Relaxed structures: Fm-3m Pt(100) on Pa-3 RuTe2(100)

5 cells of Pt(100) on 1 of RuTe2(100), with [031] along [010]; the film is strained by +3.1% and +3.1% in the plane and −5.3% along its normal. The learned potential PET-MAD placed the film on the substrate, for up to three pairs of terminations. DFT then relaxed up to 6 Å on each side of the interface, with the rest of the substrate held and the rest of the film rigid, and the same atoms of each slab alone.

The interface (Pt30Ru14Te28), relaxed in r2SCAN+rVV10:
72
Lattice="6.4169 0 0 0 6.4169 0 0 0 46.08" pbc="T T F"
Te 5.562 2.361 7.051
Te 4.054 5.566 7.05
Ru 6.342 0.066 8.02
Ru 3.275 3.271 8.02
Te 2.391 0.839 8.602
Te 0.813 4.051 8.597
Te 5.585 0.839 10.289
Te 4.038 4.048 10.287
Ru 6.411 3.206 11.075
Ru 3.214 6.415 11.075
Te 2.395 2.395 11.889
Te 0.814 5.603 11.889
Te 5.603 2.395 13.47
Te 4.022 5.603 13.47
Ru 0 0 14.284
Ru 3.208 3.208 14.284
Te 2.395 0.814 15.098
Te 0.814 4.022 15.098
Te 5.603 0.814 16.678
Te 4.022 4.022 16.678
Ru 3.208 0 17.492
Ru 0 3.208 17.492
Te 2.395 2.395 18.306
Te 0.814 5.603 18.306
Te 5.603 2.395 19.887
Te 4.022 5.603 19.887
Ru 0 0 20.701
Ru 3.208 3.208 20.701
Te 2.395 0.814 21.515
Te 0.814 4.022 21.515
Te 5.593 0.826 23.086
Te 4.03 4.038 23.079
Ru 3.206 0.003 23.919
Ru 6.41 3.208 23.916
Te 2.399 2.414 24.698
Te 0.793 5.612 24.726
Te 5.56 2.345 26.312
Te 4.047 5.548 26.3
Ru 3.203 3.2 27.069
Ru 6.368 6.361 27.128
Te 2.348 0.912 27.743
Te 0.87 4.092 27.817
Pt 4.964 5.685 29.634
Pt 3.821 1.825 29.661
Pt 2.6 4.401 29.712
Pt 0.907 0.561 29.778
Pt 6.175 3.094 29.85
Pt 1.787 2.463 31.629
Pt 3.042 6.33 31.607
Pt 5.562 1.194 31.692
Pt 4.319 3.78 31.685
Pt 0.488 5.041 31.654
Pt 1.113 0.547 33.504
Pt 3.66 1.833 33.525
Pt 6.255 3.115 33.516
Pt 2.39 4.408 33.514
Pt 4.957 5.688 33.534
Pt 5.599 1.191 35.354
Pt 1.748 2.474 35.354
Pt 4.315 3.758 35.354
Pt 0.465 5.041 35.354
Pt 3.032 6.325 35.354
Pt 1.109 0.55 37.214
Pt 3.676 1.833 37.214
Pt 6.242 3.116 37.214
Pt 2.392 4.4 37.214
Pt 4.959 5.683 37.214
Pt 5.6 1.193 39.025
Pt 1.75 2.476 39.025
Pt 4.317 3.76 39.025
Pt 0.467 5.043 39.025
Pt 3.033 6.326 39.025

The strained slab of Fm-3m Pt(100) alone (Pt30), relaxed in r2SCAN+rVV10:
30
Lattice="6.4169 0 0 0 6.4169 0 0 0 22.4" pbc="T T F"
Pt 1.078 0.576 6.625
Pt 3.646 1.859 6.625
Pt 6.212 3.141 6.625
Pt 2.362 4.425 6.625
Pt 4.929 5.708 6.625
Pt 5.57 1.216 8.436
Pt 1.72 2.5 8.436
Pt 4.287 3.784 8.436
Pt 0.437 5.066 8.435
Pt 3.003 6.35 8.435
Pt 1.078 0.574 10.28
Pt 3.645 1.858 10.28
Pt 6.211 3.141 10.28
Pt 2.361 4.425 10.28
Pt 4.928 5.708 10.28
Pt 5.57 1.216 12.13
Pt 1.72 2.499 12.13
Pt 4.286 3.783 12.13
Pt 0.436 5.066 12.13
Pt 3.003 6.35 12.13
Pt 1.08 0.575 13.99
Pt 3.647 1.858 13.99
Pt 6.213 3.141 13.99
Pt 2.363 4.425 13.99
Pt 4.93 5.708 13.99
Pt 5.571 1.218 15.801
Pt 1.721 2.501 15.801
Pt 4.288 3.785 15.801
Pt 0.438 5.068 15.801
Pt 3.005 6.351 15.801
